Relaxed point defects in Mg2BeTe3 (Cmc21)

Each is one defect in a periodic cell, named by the atoms that it adds and removes. Nearby atoms may have rearranged, and its site needn't be the most stable one. Unless it was free, the lattice is the bulk crystal's, which may come from another functional.

Li in place of one Mg atom (Be8LiMg15Te24, charge +1), loosely relaxed in r2SCAN+rVV10:
48
Lattice="0 -7.5727 7.0815 0 -7.5727 -7.0815 13.1291 0 0" pbc="T T T"
Te 13.094 -8.657 -4.565
Te 1.895 -5.218 -4.415
Te 8.602 -8.956 -4.294
Te 11.095 -5.19 -4.295
Te 4.588 -8.847 -4.234
Mg 4.387 -6.128 -3.686
Mg 2.172 -10.091 -3.605
Be 6.57 -10.127 -3.557
Mg 10.987 -10.155 -3.487
Be 13.054 -6.426 -3.513
Mg 8.662 -6.283 -3.543
Te 6.54 -10.283 -1.079
Te 12.979 -6.572 -1.079
Te 6.813 -2.59 -1.108
Te 4.366 -5.545 -0.884
Te 8.575 -13.699 -0.794
Te 1.962 -9.922 -0.821
Te 8.37 -6.201 -0.779
Te 2.705 -3.196 -0.801
Te 11.208 -2.506 -0.806
Te 4.591 -13.787 -0.734
Te 11.13 -10.021 -0.723
Mg 2.145 -12.623 -0.086
Mg 11.017 -12.667 0.019
Be 6.575 -12.513 -0.005
Mg 8.693 -8.865 -0.023
Be 13.088 -8.744 -0.002
Mg 10.877 -5.176 0.017
Be 6.558 -4.731 -0.013
Mg 8.87 -1.185 0.029
Mg 4.375 -9.014 0.052
Mg 4.669 -1.304 0.063
Be 12.646 -0.96 0.2
Li 1.804 -5.54 0.325
Te 6.595 -12.333 2.456
Te 0.103 -8.672 2.506
Te 6.528 -4.753 2.457
Te 8.628 -8.901 2.739
Te 4.629 -8.882 2.772
Te 11.137 -5.229 2.78
Te 1.977 -5.186 2.913
Mg 2.257 -10.183 3.494
Be 6.656 -10.109 3.49
Mg 11.041 -10.068 3.472
Be -0.001 -6.458 3.539
Mg 8.661 -6.237 3.508
Mg 4.428 -6.215 3.572
Te 0.037 -6.608 6.027

Li in place of one Mg atom (Be16LiMg31Te48, charge -1), relaxed in r2SCAN+rVV10:
96
Lattice="0 -15.1453 0 -13.1291 -7.5727 0 0 -7.5727 -14.1631" pbc="T T T"
Mg -8.698 -23.996 -14.158
Mg -4.43 -23.999 -14.158
Mg -2.125 -20.214 -14.154
Be -6.566 -20.105 -14.154
Mg -8.7 -16.424 -14.157
Mg -4.433 -16.426 -14.157
Be -13.123 -16.321 -14.156
Mg -2.127 -12.642 -14.159
Be -6.565 -12.531 -14.151
Mg -10.995 -27.782 -14.148
Be 0.001 -16.319 -14.149
Te -13.119 -23.773 -11.668
Te -6.565 -19.981 -11.669
Te -13.125 -16.194 -11.677
Te -6.571 -12.411 -11.67
Te -8.566 -24.118 -11.383
Te -11.127 -20.322 -11.396
Te -1.994 -20.327 -11.382
Te -8.561 -16.529 -11.383
Te -4.562 -16.54 -11.379
Te -11.13 -12.754 -11.388
Te -2 -12.753 -11.383
Te -4.563 -8.965 -11.381
Be -13.125 -21.542 -10.621
Mg -8.699 -21.442 -10.613
Mg -4.427 -21.431 -10.609
Be -6.568 -17.753 -10.613
Mg -2.121 -17.653 -10.604
Mg -10.995 -17.646 -10.61
Be -13.124 -13.977 -10.582
Mg -4.439 -13.86 -10.609
Be -6.565 -10.184 -10.611
Mg -2.122 -10.072 -10.61
Mg -11 -25.233 -10.549
Mg -8.702 -13.852 -10.549
Te -13.126 -21.655 -8.141
Te -6.571 -17.877 -8.132
Te -13.07 -14.085 -8.136
Te -6.564 -10.307 -8.131
Te -11.151 -25.145 -7.81
Te -8.551 -21.332 -7.839
Te -4.55 -21.308 -7.835
Te -11.125 -17.534 -7.837
Te -1.993 -17.535 -7.834
Te -8.587 -13.711 -7.811
Te -4.556 -13.749 -7.836
Te -1.999 -9.962 -7.837
Be -13.099 -23.891 -7.094
Mg -10.989 -20.212 -7.087
Be -6.559 -20.103 -7.082
Mg -8.693 -16.363 -7.094
Mg -4.431 -16.429 -7.085
Be -13.126 -16.284 -7.103
Li -10.998 -12.635 -7.076
Be -6.583 -12.551 -7.091
Mg -2.125 -12.637 -7.082
Mg -8.745 -8.884 -7.094
Mg -4.436 -8.847 -7.087
Mg -2.059 -5.094 -7.104
Te -13.122 -23.766 -4.597
Te -6.566 -19.98 -4.594
Te -6.569 -12.413 -4.594
Te 0 -8.614 -4.604
Te -11.13 -20.328 -4.304
Te -8.559 -16.541 -4.305
Te -4.563 -16.545 -4.301
Te -11.146 -12.768 -4.348
Te -1.999 -12.759 -4.298
Te -8.564 -8.974 -4.304
Te -4.564 -8.972 -4.302
Te -1.995 -5.19 -4.307
Mg -2.119 -17.659 -3.553
Mg -11 -17.641 -3.554
Mg -8.745 -13.844 -3.566
Mg -11.002 -10.136 -3.569
Be -13.127 -21.551 -3.538
Mg -8.696 -21.447 -3.545
Be -6.568 -17.755 -3.538
Be -13.1 -13.956 -3.539
Mg -4.444 -13.863 -3.542
Be -6.568 -10.19 -3.542
Mg -2.118 -10.073 -3.548
Mg -4.428 -6.289 -3.547
Te -13.125 -21.668 -1.053
Te -6.563 -17.88 -1.05
Te -6.564 -10.308 -1.052
Te -0.003 -6.529 -1.045
Te -11.133 -17.534 -0.771
Te -8.553 -13.752 -0.77
Te -4.565 -13.748 -0.758
Te -11.13 -9.957 -0.774
Te -1.997 -9.964 -0.763
Te -8.559 -6.174 -0.767
Te -4.568 -6.175 -0.762
Te -1.995 -2.391 -0.767
Mg -10.993 -12.638 -0.021
